Relaxed structures: amorphous SiO2/HfO2 with an oxide layer of 50% Gd and 50% Po

Each slab has the added oxide between SiO2 below and HfO2 above. Learned potentials melted, quenched and relaxed it. DFT then relaxed only its middle, for up to 12 steps.

A slab (Gd4Hf24O110Po4Si24), relaxed in r2SCAN:
166
Lattice="10.5 0 0 0 10.5 0 0 0 29" pbc="T T F"
O 8.393 4.509 5.037
O 8.244 7.063 5.027
O 7.973 9.884 5.111
O 0.347 5.81 5.248
O 7.394 2.097 5.379
O 5.726 4.216 5.512
O 3.001 4.612 5.541
Si 9.213 5.822 5.563
O 9.852 1.128 5.715
Si 7.237 3.66 5.816
Si 8.248 0.815 5.888
Si 8.273 8.459 5.868
O 0.649 3.451 5.958
O 4.195 2.248 6.148
Si 1.443 4.853 6.051
Si 4.308 3.884 6.235
O 9.821 8.393 6.305
Si 0.405 1.994 6.595
O 1.873 1.411 6.846
O 1.326 9.439 7.115
Si 3.43 1.327 7.236
O 9.158 5.789 7.19
O 7.431 8.527 7.284
O 3.8 10.243 7.34
O 7.784 0.582 7.441
O 7.485 3.846 7.428
O 1.698 5.361 7.582
Si 0.031 8.687 7.708
O 4.382 4.26 7.839
O 3.086 7.684 7.902
O 10.147 2.132 7.991
Si 2.68 9.255 7.963
Si 8.338 4.94 8.286
Si 7.905 9.722 8.322
Si 1.965 6.646 8.521
O 0.535 7.417 8.578
O 3.798 1.893 8.708
O 9.495 9.501 8.652
Si 4.465 3.291 9.193
O 7.449 6.046 9.167
O 9.342 4.186 9.317
O 2.266 9.64 9.438
Si 9.655 2.576 9.481
Po 5.998 7.489 9.489
O 6.97 9.459 9.572
O 5.951 3.138 9.794
O 8.255 1.963 10.05
O 2.386 6.216 9.992
O 3.481 3.879 10.33
O 4.982 5.982 10.451
O 0.264 2.214 10.608
Si 3.513 5.416 10.838
Si 7.046 2.681 10.938
Si 2.188 9.478 11.031
O 3.524 8.625 11.374
O 2.166 0.516 11.493
O 6.072 8.16 11.489
O 0.908 8.643 11.491
Si 0.958 1.498 11.931
O 7.601 3.869 11.948
O 0.165 6.189 12.031
O 6.417 1.713 12.055
O 3.236 5.517 12.411
Si 4.763 8.667 12.408
O 9.011 8.175 12.542
Si 0.069 7.756 12.583
O 1.543 2.808 12.732
O 10.468 0.621 12.851
Po 10.08 4.528 12.983
O 4.74 10.144 13.004
Po 8.34 10.449 13.128
Gd 7.162 6.938 13.212
O 5.585 4.982 13.524
O 4.697 7.434 13.468
Si 4.213 5.849 13.702
Hf 6.542 3.076 13.755
O 6.969 9.086 14.002
O 8.742 5.554 14.092
O 0.704 7.956 14.053
O 2.752 0.792 14.247
O 7.994 1.692 14.224
Si 4.371 0.487 14.363
O 0.934 4.736 14.449
O 4.996 2.005 14.454
Po 2.12 2.892 14.766
O 3.393 5.694 15.038
O 9.103 9.999 15.012
O 0.405 2.096 15.241
Gd 0.965 10.159 15.211
O 6.85 6.932 15.356
O 7.259 3.721 15.54
O 4.926 10.114 15.607
Gd 1.542 6.668 15.754
O 2.428 8.701 16
Hf 7.398 8.885 16.021
Hf 7.93 5.466 16.137
Gd 8.884 1.567 16.418
O 9.845 5.145 16.751
O 8.786 7.667 16.831
O 2.882 0.89 16.883
O 0.143 0.333 17.174
Hf 3.878 9.331 17.233
O 7.532 0.04 17.266
O 3.624 3.831 17.433
O 6.039 8.456 17.558
Hf 4.393 2.033 17.712
O 0.966 6.958 17.883
O 7.001 5.549 17.968
O 8.756 3.214 18.084
Si 10.036 4.253 18.116
O 3.741 7.398 18.128
O 0.993 3.615 18.198
O 4.969 0.182 18.401
Hf 1.478 0.767 18.581
Hf 9.547 7.332 18.645
O 6.094 2.611 18.738
Hf 5.592 6.825 18.849
O 2.518 9.541 18.805
Hf 6.682 9.922 19.084
O 3.104 2.053 19.208
Hf 2.731 4.109 19.23
O 9.551 5.268 19.335
Hf 7.276 3.982 19.418
Hf 2.152 7.568 19.4
O 8.361 8.861 19.361
O 4.479 5.301 19.562
O 0.356 8.565 19.592
O 0.206 1.452 19.841
O 1.611 5.678 20.09
O 5.601 8.449 20.073
O 6.744 5.95 20.531
O 8.397 3.156 20.928
O 9.065 7.091 20.878
O 3.365 3.54 21.133
O 5.996 0.158 21.242
Hf 9.791 9.07 21.207
O 3.383 0.16 21.293
O 8.703 0.263 21.27
O 5.894 3.605 21.252
O 3.433 7.01 21.257
O 0.611 3.632 21.476
Hf 10.442 5.629 21.458
Hf 4.873 1.886 21.628
Hf 10.041 1.831 21.735
Hf 4.979 5.42 21.659
O 0.683 10.474 21.8
O 0.705 7.577 22.006
Hf 4.78 9.099 21.971
Hf 7.554 6.841 22.33
O 5.579 7.368 22.46
Hf 7.465 3.533 22.654
O 8.858 5.266 22.666
Hf 7.333 0.22 22.807
Hf 2.159 3.635 22.778
O 8.293 8.741 22.769
Hf 2.259 0.356 22.939
Hf 2.399 6.982 22.915
O 6.227 1.972 23.137
O 3.506 1.956 23.169
O 3.584 5.248 23.177
O 6.428 5.207 23.156
O 1.13 5.391 23.219
O 8.702 1.889 23.288
O 1.028 1.965 23.341
O 2.96 8.937 23.364
O 5.717 9.777 23.546

A slab (Gd4Hf24O110Po4Si24), relaxed in r2SCAN:
166
Lattice="10.5 0 0 0 10.5 0 0 0 29" pbc="T T F"
O 4.413 2.258 5.048
O 3.94 5.146 5.098
O 2.058 3.404 5.237
O 4.41 7.723 5.352
O 5.436 10.142 5.439
O 2.868 0.084 5.509
O 1.858 6.798 5.507
Si 3.628 3.621 5.582
O 9.622 7.086 5.556
O 0.536 1.276 5.745
O 7.02 7.79 5.714
Si 4.308 0.776 5.797
Si 3.434 6.524 5.834
O 0.703 9.109 5.926
Si 5.616 8.594 6.003
O 10.113 3.799 6.078
Si 0.883 2.815 6.166
O 7.891 5.193 6.187
Si 0.564 7.515 6.184
Si 1.424 10.497 6.245
Si 8.194 6.815 6.308
O 8.135 2.381 6.899
Si 8.693 3.921 6.851
O 3.928 3.719 7.171
O 4.317 1.161 7.388
O 3.536 6.479 7.444
O 5.439 8.671 7.62
O 1.507 2.741 7.682
O 0.491 7.145 7.78
O 1.609 0.13 7.867
O 6.822 0.281 7.917
O 8.406 7.182 7.888
Si 4.563 2.6 8.125
Si 7.302 1.797 8.183
O 6.127 2.892 8.223
O 8.848 4.271 8.412
Si 1.221 1.483 8.669
Si 9.74 7.282 8.827
Si 6.03 9.64 8.77
O 10.21 1.067 9.02
Si 3.544 6.248 9.04
O 5.131 6.045 9.465
O 8.036 1.794 9.643
O 4.059 2.804 9.607
O 2.644 5.082 9.715
O 3.113 7.685 9.741
O 5.176 0.145 9.822
O 6.927 8.923 9.844
O 9.863 5.997 9.895
O 9.413 8.418 9.919
Si 9.182 4.517 9.966
O 1.81 1.731 10.143
Si 9.516 1.761 10.297
O 10.163 3.29 10.384
Si 7.989 8.228 10.787
Si 5.749 6.254 10.94
O 7.286 6.754 10.93
Po 2.716 3.298 10.966
O 7.95 4.283 10.995
O 6.169 2.36 11.106
Si 5.286 1.004 11.227
Si 3.359 8.098 11.291
O 3.337 9.626 11.643
O 9.689 1.016 11.739
O 4.774 7.309 11.745
O 3.863 1.663 11.837
O 5.584 4.873 11.809
Si 6.716 3.661 11.853
O 2.323 7.287 12.294
O 8.384 8.691 12.253
O 5.769 0.18 12.539
Po 0.201 7.529 12.489
O 0.576 2.852 12.95
O 0.014 5.626 12.922
Si 0.174 1.29 13.106
O 1.557 0.458 13.174
Hf 3.557 0.23 13.373
O 7.021 3.293 13.391
Gd 7.7 10.117 13.838
Gd 3.857 6.555 13.968
O 2.629 4.785 14.102
O 4.335 8.944 14.059
Hf 0.805 4.311 14.314
O 0.122 8.193 14.303
O 9.697 0.901 14.389
O 4.309 2.024 14.565
O 5.734 6.463 14.958
Po 6.133 2.856 15.217
O 6.873 1.05 15.277
O 3.027 10.402 15.533
O 1.084 2.74 15.631
Si 3.778 8.964 15.611
O 2.796 7.685 15.659
O 7.564 8.862 15.653
O 10.387 5.355 15.799
O 8.602 3.197 15.902
Hf 9.978 1.806 16.44
Gd 0.493 7.388 16.38
Gd 2.955 1.844 16.485
Hf 6.536 7.28 16.459
O 5.05 8.892 16.628
O 7.06 5.313 16.998
Hf 9.045 4.703 17.23
O 5.053 1.773 17.416
Po 6.749 10.339 17.446
O 1.201 0.804 17.538
O 9.159 6.743 17.704
O 8.642 0.97 17.819
O 1.667 6.445 17.835
O 10.109 3.132 18.009
O 5.36 6.893 18.143
O 7.502 8.689 18.41
Hf 6.281 5.176 18.883
O 7.987 4.06 19.012
O 4.966 3.799 19.132
O 0.233 8.851 19.119
O 5.386 10.121 19.105
O 2.9 8.972 19.194
Hf 1.502 0.066 19.334
Hf 5.062 1.863 19.466
Hf 8.84 2.265 19.481
Hf 1.702 7.253 19.528
Hf 8.938 7.699 19.473
Hf 4.783 8.219 19.538
O 3.224 1.168 19.907
O 7.018 1.486 19.968
O 10.449 1.143 20.065
O 10.402 6.446 20.1
O 7.131 6.576 20.069
O 3.554 6.653 20.105
O 1.708 2.572 21.669
O 5.21 2.57 21.666
O 8.71 2.569 21.667
O 1.709 7.822 21.676
O 5.208 7.82 21.671
O 8.714 7.819 21.674
O 1.712 0.045 21.866
O 5.212 0.044 21.863
O 8.715 0.043 21.866
O 1.711 5.296 21.869
O 5.21 5.296 21.867
O 8.713 5.294 21.866
Hf 3.462 1.159 22.151
Hf 6.964 1.157 22.151
Hf 10.463 1.159 22.153
Hf 3.461 6.41 22.159
Hf 6.962 6.408 22.157
Hf 10.461 6.41 22.16
Hf 1.71 3.822 23.255
Hf 5.211 3.82 23.252
Hf 8.711 3.82 23.253
Hf 1.711 9.075 23.259
Hf 5.212 9.073 23.255
Hf 8.713 9.072 23.257
O 3.463 2.528 23.622
O 6.961 2.528 23.62
O 10.459 2.527 23.625
O 3.467 7.779 23.631
O 6.959 7.78 23.626
O 10.459 7.777 23.635
O 3.46 4.968 23.682
O 6.961 4.968 23.68
O 10.461 4.968 23.682
O 3.461 10.221 23.679
O 6.963 10.221 23.678
O 10.464 10.219 23.682

A slab (Gd4Hf24O110Po4Si24), relaxed in r2SCAN:
166
Lattice="10.5 0 0 0 10.5 0 0 0 30" pbc="T T F"
O 0.461 9.756 5.49
O 0.655 1.933 5.595
O 9.621 7.134 5.685
O 3.019 0.403 5.923
O 9.746 4.379 5.989
Si 1.363 0.512 6.099
Si 9.87 8.713 6.183
O 8.379 9.39 6.173
Si 10.28 2.947 6.58
Si 9.252 5.818 6.633
O 5.738 10.232 6.602
O 7.651 5.815 7.038
O 3.642 8.702 7.041
Si 4.124 10.233 6.98
O 8.962 2.128 7.118
O 4.944 6.432 7.116
Si 7.14 9.61 7.23
O 2.16 6.698 7.579
O 0.056 8.493 7.636
O 1.25 0.537 7.716
Si 6.43 6.566 7.831
Si 3.674 7.267 7.751
O 0.745 3.134 7.896
O 6.796 8.162 7.894
O 10.139 5.967 7.989
Si 0.728 7.141 8.232
O 7.773 0.113 8.344
O 4.055 0.388 8.473
Si 8.644 1.46 8.57
Si 0.999 1.764 8.752
O 3.961 7.389 9.346
O 10.084 1.21 9.36
O 6.143 5.999 9.352
O 8.125 2.631 9.618
O 3.804 4.619 9.636
O 2.087 2.332 9.773
O 0.771 7.05 9.856
Si 4.601 6.004 10.022
Si 4.312 0.546 10.056
O 4.51 2.134 10.369
Si 3.293 3.238 10.423
O 10.127 4.492 10.459
O 3.011 10.314 10.683
O 5.652 10.338 10.682
Si 8.876 3.451 10.825
Si 0.074 6.016 10.909
O 7.7 4.434 11.397
O 9.146 6.662 11.443
O 4.413 6.213 11.621
O 2.981 3.596 11.928
O 9.404 2.504 12.058
O 1.109 6.105 12.141
Si 7.944 5.823 12.175
O 6.703 6.84 12.302
Si 6.01 10.295 12.276
Po 2.584 9.41 12.469
O 7.56 9.844 12.588
O 0.347 9.442 12.777
O 5.766 1.237 13.001
Si 5.318 6.24 12.967
O 4.889 9.272 12.971
O 2.698 0.732 13.231
Po 9.156 8.648 13.428
Gd 4.196 2.86 13.518
Si 9.991 2.763 13.565
O 0.301 4.133 13.582
O 5.613 4.752 13.581
Si 1.126 5.512 13.663
O 8.336 5.541 13.721
O 4.875 7.151 14.235
O 2.576 5.415 14.291
O 0.256 1.665 14.428
O 8.59 2.954 14.559
O 0.181 6.563 14.556
O 3.084 9.085 14.665
Si 4.764 8.75 14.807
Po 7.259 0.916 14.898
O 8.986 9.764 15.052
Po 7.345 4.537 15.224
O 6.121 9.65 15.209
Hf 2.371 0.6 15.305
O 3.036 2.462 15.323
O 6.099 2.639 15.53
Si 10.073 6.316 16.12
O 9.261 4.861 16.245
Gd 3.157 6.475 16.155
O 8.943 7.462 16.29
O 4.575 8.204 16.418
O 3.976 0.37 16.453
Gd 10.253 2.381 16.631
O 1.013 0.407 16.702
O 8.1 0.78 16.775
O 4.581 4.949 16.896
O 0.945 6.421 16.984
Hf 8.481 9.245 17.143
Gd 4.281 2.508 17.245
O 1.105 3.814 17.44
Hf 4.796 9.652 17.902
O 6.782 8.803 18.109
O 5.667 0.927 18.4
O 9.986 9.136 18.392
O 3.052 6.538 18.535
O 2.829 9.251 18.469
O 2.665 1.479 18.611
O 10.121 1.456 18.597
O 6.856 6.048 18.711
Hf 1.178 0.02 18.762
Hf 1.33 5.197 18.785
Hf 4.821 5.293 18.867
O 9.691 6.177 18.901
O 5.698 3.524 19.084
O 3.193 4.141 19.266
O 8.49 3.871 19.424
Si 8.281 5.462 19.35
O 4.836 8.88 19.881
Hf 6.23 1.912 20.025
Hf 6.575 7.848 20.102
Hf 2.918 7.919 20.08
Hf 9.768 2.469 20.218
O 0.85 3.755 20.189
Hf 10.001 7.926 20.171
Hf 2.608 2.52 20.266
O 1.164 9.058 20.31
O 8.224 8.799 20.4
O 1.23 6.548 20.538
O 4.714 6.446 20.592
O 1.049 1.193 20.667
O 8.077 1.36 20.664
O 4.451 1.477 20.739
O 8.077 6.279 20.751
O 2.847 2.416 22.303
O 6.349 2.417 22.303
O 9.85 2.415 22.305
O 2.85 7.666 22.301
O 6.353 7.668 22.3
O 9.853 7.668 22.299
O 2.85 5.14 22.498
O 6.348 5.139 22.498
O 9.847 5.14 22.5
O 2.849 10.389 22.496
O 6.352 10.391 22.497
O 9.849 10.388 22.499
Hf 1.099 1.003 22.787
Hf 4.601 1.004 22.785
Hf 8.101 1.005 22.788
Hf 1.099 6.253 22.783
Hf 4.599 6.255 22.784
Hf 8.097 6.253 22.785
Hf 2.849 3.667 23.887
Hf 6.347 3.667 23.887
Hf 9.848 3.667 23.889
Hf 2.849 8.918 23.885
Hf 6.351 8.918 23.885
Hf 9.85 8.915 23.886
O 1.099 2.372 24.26
O 4.599 2.371 24.258
O 8.101 2.373 24.26
O 1.099 4.813 24.311
O 4.599 4.813 24.312
O 8.096 4.813 24.314
O 1.099 7.622 24.254
O 4.602 7.623 24.255
O 8.1 7.622 24.256
O 1.1 10.063 24.313
O 4.599 10.063 24.309
O 8.099 10.064 24.314

A slab (Gd4Hf24O110Po4Si24), relaxed in r2SCAN:
166
Lattice="10.5 0 0 0 10.5 0 0 0 30" pbc="T T F"
O 3.448 8.718 5.402
O 6.03 9.548 5.531
O 0.634 7.739 5.556
O 8.596 8.468 5.89
O 4.009 0.845 5.998
Si 2.166 7.961 6.127
Si 4.506 9.771 6.113
O 7.993 0.663 6.163
O 9.42 3.087 6.281
Si 7.485 9.611 6.304
O 9.349 5.873 6.373
O 2.666 6.396 6.354
Si 9.773 7.464 6.446
O 10.472 0.589 6.547
O 3.148 3.468 6.465
Si 9.185 1.55 6.841
Si 3.411 1.947 7.06
Si 9.834 4.478 7.087
Si 2.521 4.906 7.062
O 0.948 4.583 7.235
O 1.863 9.152 7.242
Si 1.078 0.036 7.603
O 2.069 1.305 7.719
O 4.611 9.432 7.71
O 7.209 9.273 7.867
O 10.144 7.732 8.023
O 8.902 1.745 8.441
O 4.399 2.02 8.358
O 3.348 5.159 8.419
O 9.188 4.302 8.575
O 6.442 4.682 8.58
Si 5.838 8.989 8.665
O 0.243 10.16 8.943
O 5.655 7.423 9.053
Si 10.392 8.628 9.341
Si 7.829 4.441 9.514
Si 5.932 5.92 9.579
Si 3.813 1.746 9.892
O 2.964 0.321 9.965
Si 3.2 4.745 9.984
O 1.321 8.382 10.129
O 8.981 8.766 10.058
O 2.958 3.135 10.176
O 6.348 9.528 10.167
O 7.399 5.861 10.352
Gd 9.436 1.76 10.48
O 4.639 5.369 10.465
O 7.965 3.296 10.607
O 1.856 5.375 10.683
Si 2.232 9.609 10.813
Si 7.773 9.345 10.993
O 4.866 1.683 11.127
O 3.439 8.776 11.514
O 8.196 0.308 11.578
O 10.215 6.735 11.84
O 1.28 10.344 11.897
Si 1.093 5.894 12.037
O 7.921 8.335 12.264
O 5.123 7.064 12.549
Si 4.819 2.136 12.709
O 9.993 2.256 12.651
Si 3.64 7.703 12.713
O 2.32 6.691 12.795
O 4.612 3.777 12.855
Si 8.957 7.21 12.877
O 0.719 4.618 13.003
O 7.997 5.96 13.198
O 3.355 1.742 13.431
O 6.101 1.651 13.55
Po 5.985 5.451 13.556
Gd 8.213 1.024 13.748
Si 10.374 3.364 13.741
Po 1.931 0.035 13.953
O 3.457 8.522 14.122
O 9.697 7.74 14.21
O 10.484 0.066 14.454
O 8.855 3.526 14.465
Gd 2.902 3.929 14.451
O 4.21 5.845 14.683
O 0.951 2.931 14.851
O 7.99 9.976 15.217
O 7.081 5.32 15.678
Hf 2.941 7.255 15.684
Hf 9.575 9.055 15.755
Si 8.312 4.252 15.859
O 1.784 5.593 15.906
O 2.814 0.489 15.985
O 3.889 3.188 16.24
O 1.506 8.621 16.221
Po 4.653 1.439 16.646
O 9.601 4.927 16.552
O 7.68 3.011 16.749
O 4.271 7.32 17.027
O 10.201 10.372 17.206
O 8.78 7.825 17.29
Gd 6.622 6.922 17.439
Po 0.952 4.61 17.459
Hf 1.809 10.17 17.595
O 3.686 0.99 18.326
Si 7.408 2.84 18.375
O 5.875 2.216 18.477
O 1.004 1.283 18.746
O 5.682 8.504 18.75
O 2.466 5.666 18.757
O 5.351 5.732 18.823
O 0.002 5.814 18.829
O 2.921 8.996 18.821
O 8.435 1.758 18.957
Hf 9.688 0.286 19.113
O 7.576 4.242 19.147
Hf 3.97 7.22 19.137
O 0.477 9.003 19.118
Hf 9.445 7.57 19.19
O 7.663 6.887 19.774
O 8.399 9.365 19.784
Hf 4.571 1.794 20.128
O 3.042 3.053 20.111
Hf 6.416 5.275 20.419
Hf 1.336 5.669 20.512
Hf 6.559 8.884 20.454
Hf 1.482 2.03 20.566
Hf 1.857 9.214 20.62
O 2.651 7.29 20.742
O 2.871 0.456 20.781
O 5.558 0.109 20.885
O 0.47 3.795 20.895
O 0.2 0.253 20.981
O 5.454 3.587 20.961
O 0.018 7.127 20.981
O 5.361 7.189 20.978
O 1.401 1.949 22.623
O 6.651 1.938 22.624
O 1.403 5.437 22.618
O 6.652 5.441 22.621
O 1.403 8.94 22.622
O 6.654 8.935 22.623
O 4.126 1.938 22.817
O 9.374 1.943 22.814
O 4.128 5.438 22.814
O 9.377 5.441 22.811
O 4.127 8.937 22.814
O 9.379 8.943 22.816
Hf 5.242 0.188 23.107
Hf 10.491 0.194 23.107
Hf 5.242 3.689 23.106
Hf 10.494 3.692 23.104
Hf 5.246 7.187 23.107
Hf 10.494 7.189 23.102
Hf 2.657 1.94 24.205
Hf 7.908 1.94 24.207
Hf 2.658 5.437 24.202
Hf 7.911 5.438 24.204
Hf 2.659 8.937 24.204
Hf 7.909 8.938 24.205
O 1.365 0.195 24.576
O 3.805 0.186 24.63
O 6.614 0.189 24.577
O 9.055 0.191 24.632
O 1.366 3.695 24.58
O 3.808 3.688 24.63
O 6.617 3.692 24.577
O 9.058 3.69 24.63
O 1.367 7.189 24.574
O 3.807 7.187 24.631
O 6.618 7.19 24.58
O 9.059 7.188 24.627

A slab (Gd4Hf24O110Po4Si24), relaxed in r2SCAN:
166
Lattice="10.5 0 0 0 10.5 0 0 0 29" pbc="T T F"
O 0.962 0.732 5.131
O 6.463 9.793 5.078
O 8.982 10.395 5.138
O 8.366 7.775 5.316
O 3.79 0.089 5.359
O 9.45 2.54 5.379
O 7.145 3.904 5.458
Si 9.97 1.032 5.739
O 9.337 5.275 5.688
Si 7.912 9.303 5.657
O 4.889 5.607 5.762
O 4.597 8.189 5.806
Si 5.062 9.721 5.916
Si 2.286 0.317 5.995
O 4.737 3.018 6.002
Si 8.681 3.822 6.026
Si 5.747 4.28 6.193
Si 9.066 6.73 6.37
Si 4.341 6.861 6.667
O 0.046 7.358 6.7
O 1.889 9.407 6.707
O 2.49 1.681 6.869
O 2.732 6.909 7.012
Si 3.699 2.698 7.191
Si 1.471 7.931 7.264
O 7.829 9.237 7.29
O 9.979 0.842 7.355
O 5.452 10.163 7.455
O 8.748 3.639 7.646
O 8.011 6.479 7.63
O 3.157 4.156 7.732
O 6.177 4.528 7.744
O 5.326 6.929 7.976
Si 6.807 9.943 8.345
O 4.516 2.015 8.41
O 0.675 4.201 8.37
Si 6.609 5.971 8.351
O 1.226 8.08 8.848
O 7.754 0.677 8.888
Si 9.401 0.802 8.853
Si 9.709 3.75 8.935
Si 2.155 4.099 8.999
O 10.06 10.018 9.545
O 9.727 2.233 9.574
O 2.495 2.702 9.825
O 6.127 9.403 9.777
Si 3.947 1.919 9.904
O 7.027 6.148 9.91
O 9.231 4.856 9.98
O 2.404 5.333 10.009
Si 0.167 8.581 9.966
O 9.461 7.506 10.135
O 3.936 0.37 10.336
Si 8.544 6.207 10.607
O 4.953 2.75 10.888
Si 4.879 9.633 10.861
O 3.816 8.374 10.967
O 1.091 8.759 11.296
Si 2.197 5.176 11.603
O 0.872 4.276 11.869
Si 2.495 8.24 11.95
O 9.257 0.229 12.102
Po 7.76 1.475 12.093
O 8.866 3.179 12.227
O 8.454 6.251 12.2
O 3.489 4.477 12.275
O 2.158 6.651 12.28
Si 4.421 3.149 12.384
O 5.419 9.948 12.382
O 3.59 1.906 12.931
Si 10.348 3.419 12.878
O 0.509 1.99 13.28
O 5.72 3.529 13.283
O 2.873 8.98 13.326
Po 9.645 7.285 13.818
O 8.151 8.549 13.842
Hf 3.897 0.289 14.093
Hf 10.02 0.446 14.086
O 7.875 1.105 14.057
Gd 6.035 8.108 14.064
O 10.304 4.356 14.2
O 0.284 9.134 14.335
O 5.818 5.989 14.461
Si 5.516 4.42 14.683
Po 1.917 4.361 14.83
O 4.011 4.153 15.216
O 2.388 0.43 15.341
O 4.554 9.252 15.308
O 4.87 1.439 15.422
O 9.185 6.402 15.603
Gd 2.271 8.589 15.716
O 9.789 1.404 15.809
O 6.651 3.968 15.754
O 1.581 6.073 15.833
Gd 7.073 1.793 16.046
O 6.516 7.981 16.185
O 1.618 3.1 16.359
Gd 7.251 6.043 16.647
Hf 3.333 1.812 16.817
O 0.511 8.253 16.904
Hf 0.117 6.161 17.36
Hf 5.341 9.067 17.416
O 6.668 0.168 17.516
Hf 10.416 2.175 17.523
O 3.585 7.932 17.631
O 4.383 3.215 17.746
O 8.288 2.395 17.848
O 3.945 0.208 17.867
O 9.966 4.257 17.886
O 8.987 7.195 18.08
O 9.709 0.278 18.245
O 1.72 1.465 18.263
Hf 10.362 8.954 18.628
O 6.904 5.252 18.816
O 1.247 6.651 18.88
O 6.277 8.076 18.855
Po 7.813 0.818 19.292
Hf 4.919 3.752 19.506
Hf 8.363 3.926 19.496
Hf 2.998 7.395 19.511
O 1.559 9.279 19.505
Hf 2.898 0.336 19.629
O 6.641 2.704 19.707
Hf 7.788 7.186 19.71
O 4.069 5.648 19.981
O 3.957 2.092 20.143
O 9.347 2.196 20.083
O 8.951 8.907 20.072
O 3.988 9.152 20.12
O 9.114 5.634 20.189
O 7.967 0.382 21.739
O 7.967 3.878 21.739
O 7.969 7.376 21.736
O 2.714 0.376 21.753
O 2.715 3.865 21.76
O 2.717 7.364 21.752
O 5.237 0.378 21.936
O 10.492 0.378 21.948
O 5.239 3.876 21.942
O 5.241 7.374 21.933
O 10.495 7.378 21.943
O 10.492 3.876 21.951
Hf 4.12 2.126 22.238
Hf 9.376 2.128 22.231
Hf 4.122 5.624 22.238
Hf 9.378 5.628 22.227
Hf 4.124 9.124 22.23
Hf 9.379 9.128 22.228
Hf 1.459 0.374 23.339
Hf 6.708 0.378 23.322
Hf 1.457 3.873 23.344
Hf 6.711 3.878 23.324
Hf 1.459 7.373 23.337
Hf 6.71 7.377 23.319
O 2.751 2.118 23.717
O 7.998 2.131 23.696
O 2.75 5.622 23.712
O 7.999 5.632 23.691
O 2.751 9.119 23.701
O 7.998 9.128 23.689
O 0.307 2.125 23.768
O 5.559 2.128 23.758
O 0.307 5.628 23.764
O 5.56 5.631 23.758
O 0.308 9.126 23.765
O 5.559 9.128 23.751
